Relaxed structures from a DFT study of an adlayer of CH3O on Si-terminated TaSi2(10-12)

They can include metastable forms and reference structures, such as a clean host or a free molecule. Learned potentials proposed many of the starting structures, and made any amorphous part.

A slab (C8H24O8Si60Ta27), relaxed in rev-vdW-DF2 with the first 45 atoms held:
127
Lattice="14.3049 0 0 -4.6427 10.6756 0 0 0 25" pbc="T T F"
Si 10.787 1.638 6
Si 6.519 2.264 6.038
Si -0.298 5.197 6
Si 9.74 5.822 6.038
Si 2.923 8.755 6
Si -1.344 9.381 6.038
Si 13.721 0.529 6.488
Si 2.636 4.087 6.488
Si 5.857 7.646 6.488
Ta 8.317 0.564 6.88
Si 4.068 1.101 6.86
Ta 11.538 4.123 6.88
Si 7.289 4.66 6.86
Ta 0.454 7.681 6.88
Si 10.509 8.218 6.86
Ta 0.257 3.004 7.31
Ta 3.478 6.563 7.31
Ta 6.698 10.121 7.31
Ta 1.67 0.107 7.74
Ta 4.891 3.665 7.74
Ta 8.112 7.224 7.74
Si 9.069 3.049 7.759
Si -2.015 6.607 7.759
Si 1.205 10.166 7.759
Si 12.182 1.921 8.132
Si 1.098 5.48 8.132
Si 4.319 9.038 8.132
Si 6.761 2.045 8.581
Si 2.493 2.671 8.62
Si 9.981 5.604 8.581
Si 5.714 6.229 8.62
Si -1.103 9.162 8.581
Si 8.935 9.788 8.62
Si 9.695 0.936 9.069
Si -1.389 4.494 9.069
Si 1.831 8.053 9.069
Si 0.042 1.508 9.442
Si 3.263 5.067 9.442
Si 6.483 8.625 9.442
Ta 4.291 0.971 9.461
Ta 7.512 4.53 9.461
Ta 10.733 8.088 9.461
Ta 10.536 3.411 9.891
Ta -0.548 6.97 9.891
Ta 2.672 10.528 9.891
Ta 11.95 0.518 10.284
Si 5.054 3.448 10.319
Ta 0.866 4.091 10.298
Si 8.279 7.011 10.314
Ta 4.089 7.643 10.284
Si -2.804 10.57 10.32
Si 8.172 2.319 10.696
Si 11.403 5.875 10.694
Si 0.317 9.442 10.696
Si 1.696 6.652 11.146
Si 4.916 10.207 11.146
Si 2.68 2.459 11.236
Si 12.771 3.087 11.159
Si 5.899 6.018 11.236
Si 9.128 9.584 11.233
Si 8.872 4.926 11.738
Si -2.202 8.492 11.745
Si 5.663 1.361 11.753
Ta 0.259 1.429 12.001
Ta 3.477 4.988 11.987
Ta 6.695 8.541 11.99
Si 10.389 1.884 12.139
Si -0.697 5.432 12.154
Si 2.519 8.992 12.155
Ta 3.319 0.26 12.43
Ta 6.532 3.816 12.42
Ta 9.752 7.38 12.413
Ta 7.938 0.826 12.827
Ta 11.122 4.414 12.85
Ta 0.066 7.945 12.812
Si 12.148 0.261 12.918
Si 1.113 3.89 12.919
Si 4.302 7.424 12.896
Si 4.181 2.821 13.147
Si 7.399 6.377 13.154
Si -3.684 9.936 13.164
Si 8.821 3.115 13.505
Si -2.25 6.709 13.486
Si 0.976 10.237 13.515
Si 12.804 2.607 13.569
Si 1.853 6.234 13.741
Si 5.031 9.735 13.737
O 3.568 1.659 14.298
O 6.782 5.21 14.289
O 10.001 8.747 14.282
O 9.768 4.053 14.63
O -1.297 7.572 14.649
O 6.66 0.323 14.681
H 1.711 2.085 15.156
H 4.899 5.419 15.171
H 8.149 9.128 15.18
C 5.964 5.454 15.448
O 2.276 5.96 15.367
O 5.399 9.359 15.356
C 2.756 1.911 15.456
C 9.199 8.94 15.458
H 5.985 2.081 15.576
C 6.329 1.071 15.852
H 6.206 6.442 15.87
H 9.443 0.572 16.04
H 3.136 2.797 15.988
H 10.732 2.857 16.048
C 10.086 3.748 15.992
H -0.398 6.203 15.96
C -1.001 7.125 15.979
H 3.65 7.393 16.026
H 1.954 7.939 16.004
H 9.596 9.79 16.035
H 2.816 1.021 16.102
H 9.262 8.018 16.057
H 6.184 4.664 16.184
C 2.608 7.068 16.201
H 5.539 0.547 16.414
H 10.624 4.612 16.41
C 5.351 10.349 16.373
H 7.236 1.149 16.471
H -1.945 6.946 16.52
H -0.434 7.923 16.479
H 9.154 3.577 16.554
H 6.375 10.658 16.652
H 2.493 6.757 17.251
H 4.852 9.93 17.264

A slab (C10H30O10Si60Ta27), relaxed in rev-vdW-DF2 with the first 45 atoms held:
137
Lattice="14.3049 0 0 -4.6427 10.6756 0 0 0 25" pbc="T T F"
Si 10.787 1.638 6
Si 6.519 2.264 6.038
Si -0.298 5.197 6
Si 9.74 5.822 6.038
Si 2.923 8.755 6
Si -1.344 9.381 6.038
Si 13.721 0.529 6.488
Si 2.636 4.087 6.488
Si 5.857 7.646 6.488
Ta 8.317 0.564 6.88
Si 4.068 1.101 6.86
Ta 11.538 4.123 6.88
Si 7.289 4.66 6.86
Ta 0.454 7.681 6.88
Si 10.509 8.218 6.86
Ta 0.257 3.004 7.31
Ta 3.478 6.563 7.31
Ta 6.698 10.121 7.31
Ta 1.67 0.107 7.74
Ta 4.891 3.665 7.74
Ta 8.112 7.224 7.74
Si 9.069 3.049 7.759
Si -2.015 6.607 7.759
Si 1.205 10.166 7.759
Si 12.182 1.921 8.132
Si 1.098 5.48 8.132
Si 4.319 9.038 8.132
Si 6.761 2.045 8.581
Si 2.493 2.671 8.62
Si 9.981 5.604 8.581
Si 5.714 6.229 8.62
Si -1.103 9.162 8.581
Si 8.935 9.788 8.62
Si 9.695 0.936 9.069
Si -1.389 4.494 9.069
Si 1.831 8.053 9.069
Si 0.042 1.508 9.442
Si 3.263 5.067 9.442
Si 6.483 8.625 9.442
Ta 4.291 0.971 9.461
Ta 7.512 4.53 9.461
Ta 10.733 8.088 9.461
Ta 10.536 3.411 9.891
Ta -0.548 6.97 9.891
Ta 2.672 10.528 9.891
Ta 11.95 0.522 10.28
Si 5.054 3.464 10.319
Ta 0.864 4.079 10.283
Si 8.273 7.009 10.316
Ta 4.095 7.638 10.298
Si -2.811 10.575 10.322
Si 8.184 2.314 10.691
Si 11.394 5.876 10.677
Si 0.311 9.437 10.685
Si 12.774 3.083 11.134
Si 1.7 6.635 11.132
Si 4.92 10.197 11.136
Si 9.123 9.58 11.234
Si 2.677 2.455 11.271
Si 5.884 6.018 11.33
Si 8.87 4.907 11.749
Si -2.206 8.49 11.744
Si 5.622 1.383 11.772
Ta 0.235 1.42 12.004
Ta 3.462 4.942 12
Ta 6.713 8.531 11.985
Si -0.692 5.417 12.148
Si 2.533 8.97 12.133
Si 10.375 1.881 12.166
Ta 3.311 0.244 12.429
Ta 6.546 3.773 12.406
Ta 9.759 7.374 12.386
Ta 7.94 0.812 12.8
Ta 11.141 4.397 12.805
Ta 0.069 7.933 12.795
Si 12.181 0.339 12.883
Si 1.09 3.887 12.906
Si 4.345 7.456 12.932
Si -3.686 9.917 13.163
Si 7.429 6.359 13.285
Si 4.215 2.903 13.351
Si 8.805 3.133 13.547
Si -2.242 6.688 13.471
Si 0.981 10.216 13.453
Si 13.009 2.842 13.743
Si 1.912 6.346 13.745
Si 5.189 9.922 13.723
O 3.425 1.632 14.248
O 10.011 8.703 14.265
O 5.516 3.461 14.43
O 9.882 3.975 14.608
O -1.289 7.545 14.642
O 6.602 0.306 14.681
O 7.308 6.029 14.94
H 8.22 9.253 15.196
H 0.424 1.239 15.38
O -1.137 2.631 15.413
O 2.099 6.158 15.412
C 9.213 8.845 15.449
O 5.587 9.718 15.368
H 3.729 4.857 15.542
C 3.417 1.272 15.632
H 5.356 6.369 15.607
H 2.826 9.279 15.568
C 6.076 3.224 15.731
H 2.635 0.509 15.768
H 6.51 2.217 15.782
H 6.473 7.732 15.85
H 11.53 0.598 15.888
H 4.389 0.849 15.927
H 6.853 3.982 15.892
H -0.634 5.972 15.872
C 6.397 6.635 15.856
C -0.97 7.018 15.943
H 9.093 7.845 15.889
C 2.347 10.229 15.85
H 9.8 0.991 16.022
C 10.002 4.152 16.02
C -0.114 1.907 16.077
H 2.156 4.19 16.077
C 2.785 5.1 16.058
C 10.542 0.181 16.16
H 3.189 2.154 16.249
H 9.728 9.512 16.157
H 11.017 3.855 16.323
H 9.821 5.212 16.259
H 7.698 0.165 16.424
H -0.155 7.626 16.36
H 0.613 2.608 16.524
H 5.289 3.338 16.494
H 9.257 3.527 16.537
H 1.451 10.02 16.459
H -1.867 7.084 16.581
H -0.561 1.302 16.884
H 6.629 6.251 16.863
H 3.003 5.404 17.095
H 5.912 10.551 17.218

A slab (C10H30O10Si60Ta27), relaxed in rev-vdW-DF2 with the first 45 atoms held:
137
Lattice="14.3049 0 0 -4.6427 10.6756 0 0 0 25" pbc="T T F"
Si 10.787 1.638 6
Si 6.519 2.264 6.038
Si -0.298 5.197 6
Si 9.74 5.822 6.038
Si 2.923 8.755 6
Si -1.344 9.381 6.038
Si 13.721 0.529 6.488
Si 2.636 4.087 6.488
Si 5.857 7.646 6.488
Ta 8.317 0.564 6.88
Si 4.068 1.101 6.86
Ta 11.538 4.123 6.88
Si 7.289 4.66 6.86
Ta 0.454 7.681 6.88
Si 10.509 8.218 6.86
Ta 0.257 3.004 7.31
Ta 3.478 6.563 7.31
Ta 6.698 10.121 7.31
Ta 1.67 0.107 7.74
Ta 4.891 3.665 7.74
Ta 8.112 7.224 7.74
Si 9.069 3.049 7.759
Si -2.015 6.607 7.759
Si 1.205 10.166 7.759
Si 12.182 1.921 8.132
Si 1.098 5.48 8.132
Si 4.319 9.038 8.132
Si 6.761 2.045 8.581
Si 2.493 2.671 8.62
Si 9.981 5.604 8.581
Si 5.714 6.229 8.62
Si -1.103 9.162 8.581
Si 8.935 9.788 8.62
Si 9.695 0.936 9.069
Si -1.389 4.494 9.069
Si 1.831 8.053 9.069
Si 0.042 1.508 9.442
Si 3.263 5.067 9.442
Si 6.483 8.625 9.442
Ta 4.291 0.971 9.461
Ta 7.512 4.53 9.461
Ta 10.733 8.088 9.461
Ta 10.536 3.411 9.891
Ta -0.548 6.97 9.891
Ta 2.672 10.528 9.891
Ta 11.95 0.525 10.283
Si 5.055 3.46 10.316
Ta 0.862 4.08 10.273
Si 8.276 7.009 10.324
Ta 4.096 7.641 10.296
Si -2.805 10.569 10.325
Si 8.18 2.318 10.689
Si 11.396 5.876 10.688
Si 0.309 9.433 10.696
Si 12.774 3.09 11.141
Si 1.7 6.645 11.142
Si 4.917 10.197 11.135
Si 2.675 2.452 11.249
Si 9.121 9.575 11.227
Si 5.888 6.021 11.324
Si 5.611 1.381 11.773
Si 8.868 4.91 11.762
Si -2.199 8.481 11.756
Ta 0.241 1.421 11.988
Ta 3.465 4.943 11.984
Ta 6.711 8.54 11.983
Si 2.525 8.977 12.139
Si 10.362 1.884 12.159
Si -0.697 5.423 12.153
Ta 3.297 0.249 12.448
Ta 6.541 3.777 12.408
Ta 9.76 7.374 12.407
Ta 7.93 0.82 12.792
Ta 11.142 4.385 12.817
Ta 0.077 7.931 12.822
Si 12.165 0.347 12.889
Si 1.083 3.862 12.88
Si 4.327 7.443 12.929
Si -3.701 9.921 13.149
Si 4.185 2.891 13.324
Si 7.412 6.378 13.283
Si 8.8 3.135 13.55
Si -2.245 6.674 13.5
Si 0.975 10.226 13.481
Si 12.965 2.717 13.733
Si 1.87 6.209 13.744
Si 5.154 9.893 13.72
O 3.457 1.639 14.286
O 9.986 8.748 14.287
O 5.474 3.432 14.41
O 6.601 0.4 14.643
O 9.913 3.893 14.646
O -1.215 7.431 14.677
O 7.222 6.004 14.919
H 8.092 9.116 15.093
H 1.559 1.705 15.156
C 2.616 1.819 15.444
O -0.95 2.405 15.36
O 2.202 5.762 15.351
C 9.132 8.973 15.423
O 5.547 9.681 15.366
H 5.222 6.051 15.522
H -1.904 9.192 15.557
C 5.853 3.081 15.742
H 6.944 2.938 15.781
C 6.203 6.482 15.796
H 6.125 7.58 15.774
C -1.564 8.183 15.841
H 2.919 9.608 15.793
H 9.87 0.999 15.949
H 2.776 2.823 15.868
C 2.326 10.526 15.918
H 11.569 0.46 15.975
H 5.354 2.15 16.043
H -1.292 4.375 16.012
C 9.788 4.399 15.977
H 9.223 5.343 15.968
H 9.477 9.866 15.969
H 0.394 3.812 16.124
H 1.441 7.546 16.142
H 9.192 8.082 16.066
C 10.529 0.136 16.165
H 2.889 1.05 16.185
C -0.659 3.494 16.232
H 7.574 0.602 16.445
H 5.563 3.896 16.422
H 10.802 4.554 16.372
C 2.07 6.682 16.424
H -2.364 7.661 16.392
H -0.668 8.263 16.474
H 1.412 10.31 16.497
H 9.261 3.658 16.601
H 3.062 7.061 16.727
H 6.463 6.156 16.817
H 5.781 10.53 17.225
H -0.838 3.167 17.268
H 1.608 6.168 17.284

A slab (C10H30O10Si60Ta27), relaxed in rev-vdW-DF2 with the first 45 atoms held:
137
Lattice="14.3049 0 0 -4.6427 10.6756 0 0 0 25" pbc="T T F"
Si 10.787 1.638 6
Si 6.519 2.264 6.038
Si -0.298 5.197 6
Si 9.74 5.822 6.038
Si 2.923 8.755 6
Si -1.344 9.381 6.038
Si 13.721 0.529 6.488
Si 2.636 4.087 6.488
Si 5.857 7.646 6.488
Ta 8.317 0.564 6.88
Si 4.068 1.101 6.86
Ta 11.538 4.123 6.88
Si 7.289 4.66 6.86
Ta 0.454 7.681 6.88
Si 10.509 8.218 6.86
Ta 0.257 3.004 7.31
Ta 3.478 6.563 7.31
Ta 6.698 10.121 7.31
Ta 1.67 0.107 7.74
Ta 4.891 3.665 7.74
Ta 8.112 7.224 7.74
Si 9.069 3.049 7.759
Si -2.015 6.607 7.759
Si 1.205 10.166 7.759
Si 12.182 1.921 8.132
Si 1.098 5.48 8.132
Si 4.319 9.038 8.132
Si 6.761 2.045 8.581
Si 2.493 2.671 8.62
Si 9.981 5.604 8.581
Si 5.714 6.229 8.62
Si -1.103 9.162 8.581
Si 8.935 9.788 8.62
Si 9.695 0.936 9.069
Si -1.389 4.494 9.069
Si 1.831 8.053 9.069
Si 0.042 1.508 9.442
Si 3.263 5.067 9.442
Si 6.483 8.625 9.442
Ta 4.291 0.971 9.461
Ta 7.512 4.53 9.461
Ta 10.733 8.088 9.461
Ta 10.536 3.411 9.891
Ta -0.548 6.97 9.891
Ta 2.672 10.528 9.891
Ta 11.947 0.525 10.287
Si 5.055 3.464 10.319
Ta 0.861 4.077 10.284
Si 8.26 7.007 10.291
Ta 4.09 7.637 10.294
Si -2.809 10.591 10.315
Si 8.187 2.309 10.693
Si 11.401 5.871 10.676
Si 0.313 9.433 10.683
Si 12.773 3.077 11.136
Si 1.689 6.631 11.139
Si 4.932 10.184 11.133
Si 2.682 2.462 11.258
Si 5.875 6.013 11.337
Si 9.108 9.614 11.291
Si -2.184 8.482 11.706
Si 5.626 1.38 11.77
Si 8.86 4.893 11.752
Ta 0.263 1.427 11.984
Ta 3.458 4.943 12.003
Ta 6.737 8.519 12.001
Si 2.53 8.967 12.136
Si 10.376 1.881 12.159
Si -0.73 5.436 12.175
Ta 9.752 7.362 12.299
Ta 3.301 0.252 12.402
Ta 6.541 3.762 12.409
Ta 7.95 0.804 12.8
Ta 11.139 4.4 12.802
Ta 0.055 7.937 12.808
Si 12.219 0.372 12.911
Si 1.078 3.906 12.901
Si 4.348 7.453 12.93
Si 4.197 2.884 13.346
Si 7.448 6.337 13.267
Si -3.706 9.869 13.271
Si 0.974 10.223 13.449
Si -2.345 6.748 13.511
Si 8.809 3.129 13.551
Si 13.039 2.873 13.739
Si 1.925 6.372 13.747
Si 5.214 9.928 13.732
O 3.402 1.62 14.239
O 5.506 3.423 14.411
O 9.874 3.999 14.605
O -1.29 7.587 14.62
O 6.606 0.321 14.665
O 7.333 5.933 14.898
O -3.845 9.854 14.958
O -1.097 2.727 15.408
O 2.182 6.192 15.404
H 9.75 7.944 15.434
O 5.593 9.68 15.371
H 4.19 5.619 15.492
H 8.54 9.258 15.52
C 3.399 1.234 15.623
H 2.812 9.295 15.572
H 2.643 0.446 15.742
C 6.023 3.236 15.737
H 6.689 7.79 15.662
C 9.599 9.007 15.706
H 0.384 1.29 15.767
H 6.495 2.248 15.823
C 2.355 10.259 15.844
H 11.613 0.479 15.935
H 4.389 0.852 15.913
H 0.904 3.003 15.915
H 6.763 4.028 15.908
H 3.005 4.343 15.898
H -0.628 6.052 15.891
C -0.962 7.101 15.934
C 10.057 4.061 16.021
C 3.222 5.424 15.987
C 7.015 6.793 15.992
H 9.899 0.952 16.08
C 0.074 2.295 16.095
C 10.603 0.105 16.194
H 3.138 2.101 16.248
H 10.99 3.542 16.288
H 10.12 5.122 16.312
H -0.143 7.72 16.323
H 7.73 0.193 16.392
H 5.204 3.329 16.467
H 9.197 3.592 16.525
H 1.466 10.082 16.471
H 6.196 6.336 16.574
H 7.896 6.887 16.65
H -1.852 7.191 16.577
H 9.823 9.144 16.776
H 3.292 5.687 17.054
H -0.149 2.278 17.174
H 5.958 10.445 17.242

A slab (C10H30O10Si60Ta27), relaxed in rev-vdW-DF2 with the first 45 atoms held:
137
Lattice="14.3049 0 0 -4.6427 10.6756 0 0 0 25" pbc="T T F"
Si 10.787 1.638 6
Si 6.519 2.264 6.038
Si -0.298 5.197 6
Si 9.74 5.822 6.038
Si 2.923 8.755 6
Si -1.344 9.381 6.038
Si 13.721 0.529 6.488
Si 2.636 4.087 6.488
Si 5.857 7.646 6.488
Ta 8.317 0.564 6.88
Si 4.068 1.101 6.86
Ta 11.538 4.123 6.88
Si 7.289 4.66 6.86
Ta 0.454 7.681 6.88
Si 10.509 8.218 6.86
Ta 0.257 3.004 7.31
Ta 3.478 6.563 7.31
Ta 6.698 10.121 7.31
Ta 1.67 0.107 7.74
Ta 4.891 3.665 7.74
Ta 8.112 7.224 7.74
Si 9.069 3.049 7.759
Si -2.015 6.607 7.759
Si 1.205 10.166 7.759
Si 12.182 1.921 8.132
Si 1.098 5.48 8.132
Si 4.319 9.038 8.132
Si 6.761 2.045 8.581
Si 2.493 2.671 8.62
Si 9.981 5.604 8.581
Si 5.714 6.229 8.62
Si -1.103 9.162 8.581
Si 8.935 9.788 8.62
Si 9.695 0.936 9.069
Si -1.389 4.494 9.069
Si 1.831 8.053 9.069
Si 0.042 1.508 9.442
Si 3.263 5.067 9.442
Si 6.483 8.625 9.442
Ta 4.291 0.971 9.461
Ta 7.512 4.53 9.461
Ta 10.733 8.088 9.461
Ta 10.536 3.411 9.891
Ta -0.548 6.97 9.891
Ta 2.672 10.528 9.891
Ta 11.95 0.522 10.28
Si 5.055 3.462 10.316
Ta 0.864 4.08 10.283
Si 8.271 7.009 10.315
Ta 4.094 7.64 10.299
Si -2.809 10.575 10.325
Si 8.183 2.315 10.689
Si 11.394 5.878 10.675
Si 0.312 9.431 10.697
Si 12.774 3.08 11.13
Si 1.7 6.645 11.149
Si 4.919 10.197 11.136
Si 9.125 9.581 11.233
Si 2.676 2.452 11.265
Si 5.885 6.023 11.331
Si 8.866 4.91 11.748
Si -2.197 8.491 11.75
Si 5.621 1.382 11.77
Ta 0.235 1.42 12.005
Ta 3.464 4.944 11.988
Ta 6.714 8.534 11.981
Si -0.699 5.417 12.138
Si 2.532 8.976 12.14
Si 10.369 1.881 12.163
Ta 3.312 0.246 12.435
Ta 6.542 3.777 12.404
Ta 9.76 7.376 12.382
Ta 7.938 0.82 12.797
Ta 11.136 4.396 12.798
Ta 0.076 7.925 12.823
Si 12.177 0.338 12.884
Si 1.081 3.877 12.902
Si 4.332 7.444 12.937
Si -3.691 9.916 13.168
Si 4.205 2.914 13.345
Si 7.436 6.366 13.283
Si 8.801 3.138 13.546
Si -2.248 6.683 13.465
Si 0.981 10.219 13.473
Si 12.99 2.833 13.733
Si 5.176 9.902 13.717
Si 1.851 6.2 13.758
O 3.434 1.642 14.244
O 10 8.702 14.269
O 5.502 3.485 14.413
O 9.883 3.976 14.606
O 6.599 0.379 14.662
O -1.316 7.536 14.652
O 7.34 6.05 14.943
H 8.161 9.177 15.147
O -1.145 2.651 15.404
O 2.237 5.749 15.357
C 9.173 8.849 15.434
O 5.573 9.674 15.363
H 0.372 1.221 15.53
C 3.362 1.353 15.643
H 5.347 6.029 15.56
C 5.993 3.284 15.745
H 2.976 9.536 15.687
H 2.539 0.639 15.791
C 6.309 6.507 15.817
H 6.187 7.6 15.769
H 11.578 0.489 15.918
H 6.268 2.233 15.895
H 6.875 3.924 15.871
H -0.454 6.116 15.934
H 9.107 7.864 15.92
C 2.367 10.427 15.889
H 4.302 0.895 15.988
H 9.865 0.964 16.011
C 0.006 2.127 16.047
C 9.993 4.163 16.016
C -1.056 7.038 15.972
H 0.819 2.875 16.051
H 3.499 7.248 16.087
H 9.631 9.582 16.117
C 10.565 0.12 16.165
H 3.164 2.278 16.205
H 11.018 3.907 16.321
H 9.766 5.215 16.252
C 2.561 6.719 16.342
H 7.613 0.479 16.453
H 9.273 3.509 16.534
H 5.216 3.585 16.465
H -2.014 6.836 16.478
H 1.764 7.475 16.451
H -0.507 7.819 16.518
H 1.475 10.147 16.475
H 6.585 6.214 16.844
H -0.257 1.871 17.087
H 5.895 10.489 17.222
H 2.697 6.202 17.305

A slab (C12H36O12Si60Ta27), relaxed in rev-vdW-DF2 with the first 45 atoms held:
147
Lattice="14.3049 0 0 -4.6427 10.6756 0 0 0 25" pbc="T T F"
Si 10.787 1.638 6
Si 6.519 2.264 6.038
Si -0.298 5.197 6
Si 9.74 5.822 6.038
Si 2.923 8.755 6
Si -1.344 9.381 6.038
Si 13.721 0.529 6.488
Si 2.636 4.087 6.488
Si 5.857 7.646 6.488
Ta 8.317 0.564 6.88
Si 4.068 1.101 6.86
Ta 11.538 4.123 6.88
Si 7.289 4.66 6.86
Ta 0.454 7.681 6.88
Si 10.509 8.218 6.86
Ta 0.257 3.004 7.31
Ta 3.478 6.563 7.31
Ta 6.698 10.121 7.31
Ta 1.67 0.107 7.74
Ta 4.891 3.665 7.74
Ta 8.112 7.224 7.74
Si 9.069 3.049 7.759
Si -2.015 6.607 7.759
Si 1.205 10.166 7.759
Si 12.182 1.921 8.132
Si 1.098 5.48 8.132
Si 4.319 9.038 8.132
Si 6.761 2.045 8.581
Si 2.493 2.671 8.62
Si 9.981 5.604 8.581
Si 5.714 6.229 8.62
Si -1.103 9.162 8.581
Si 8.935 9.788 8.62
Si 9.695 0.936 9.069
Si -1.389 4.494 9.069
Si 1.831 8.053 9.069
Si 0.042 1.508 9.442
Si 3.263 5.067 9.442
Si 6.483 8.625 9.442
Ta 4.291 0.971 9.461
Ta 7.512 4.53 9.461
Ta 10.733 8.088 9.461
Ta 10.536 3.411 9.891
Ta -0.548 6.97 9.891
Ta 2.672 10.528 9.891
Ta 11.932 0.503 10.304
Si 5.033 3.459 10.287
Ta 0.854 4.066 10.325
Si 8.274 7.008 10.292
Ta 4.073 7.635 10.305
Si -2.855 10.558 10.286
Si 8.133 2.311 10.695
Si 11.375 5.861 10.692
Si 0.293 9.435 10.674
Si 2.68 2.477 11.233
Si 12.768 3.058 11.216
Si 5.927 6.062 11.157
Si 1.731 6.667 11.174
Si 9.147 9.612 11.157
Si 4.956 10.232 11.205
Si 5.659 1.371 11.717
Si 8.9 4.918 11.723
Si -2.197 8.481 11.706
Ta 0.307 1.363 12.026
Ta 3.56 5.012 12.007
Ta 6.765 8.49 12.009
Si 10.253 1.892 12.074
Si -0.798 5.445 12.095
Si 2.45 9.019 12.081
Ta 3.288 0.233 12.281
Ta 6.5 3.836 12.317
Ta 9.742 7.394 12.343
Ta 0.06 7.933 12.81
Ta 7.864 0.825 12.872
Si 1.214 4.333 12.901
Ta 11.133 4.393 12.875
Si 12.273 1.753 13.243
Si 4.215 2.746 13.223
Si 7.457 6.255 13.29
Si 4.555 9.105 13.266
Si -3.647 9.791 13.359
Si 8.676 3.176 13.508
Si -2.35 6.738 13.511
Si 4.826 6.717 13.501
Si 0.825 10.282 13.454
O 0.789 2.838 13.682
Si 8.097 10.07 13.657
Si 2.041 6.524 13.824
O 12.267 3.153 14.377
O 4.265 10.315 14.501
O -1.227 7.489 14.62
O 6.345 0.484 14.656
O 9.557 3.855 14.806
O 4.179 2.506 14.905
O 7.788 6.149 14.95
O -3.295 9.575 15.023
H 2.825 0.399 15.132
H 10.565 0.726 15.136
C 0.989 2.585 15.082
O 4.992 6.414 15.149
H 9.062 7.815 15.088
H 0.441 1.669 15.333
H 2.057 2.452 15.292
O 7.899 9.789 15.309
H 5.244 4.21 15.544
O 2.108 6.459 15.508
C 9.712 0.172 15.557
C 8.818 6.872 15.607
H 6.115 2.648 15.67
H 0.598 3.436 15.659
H 9.743 6.275 15.661
C -2.267 10.253 15.723
C 5.133 3.136 15.771
C 12.109 3.158 15.799
H 2.942 4.566 15.824
H -0.612 5.902 15.836
H 6.141 8.046 15.765
C -0.937 6.952 15.918
H -1.456 9.552 15.979
H 2.293 9.674 16.023
C 1.794 10.655 15.997
H 9.079 0.845 16.149
H 11.271 2.521 16.112
H 11.916 4.191 16.119
C 5.374 7.347 16.139
C 9.068 3.849 16.159
H 8.07 4.306 16.197
H 5.445 10.033 16.189
H 13.027 2.797 16.279
H 13.378 0.654 16.449
C 2.518 5.416 16.376
H -0.116 7.537 16.353
H 0.776 10.563 16.407
H 9.026 2.816 16.539
H -1.843 7.023 16.542
H 4.489 7.915 16.484
C 8.452 10.265 16.513
H 6.999 0.704 16.603
H 8.481 7.119 16.629
H 1.967 0.007 16.657
H 4.775 3.017 16.808
H 9.756 4.428 16.789
H 9.347 9.683 16.787
H 1.646 5.068 16.96
H 5.801 6.794 16.992
H 3.278 5.793 17.077
H 7.695 10.162 17.311
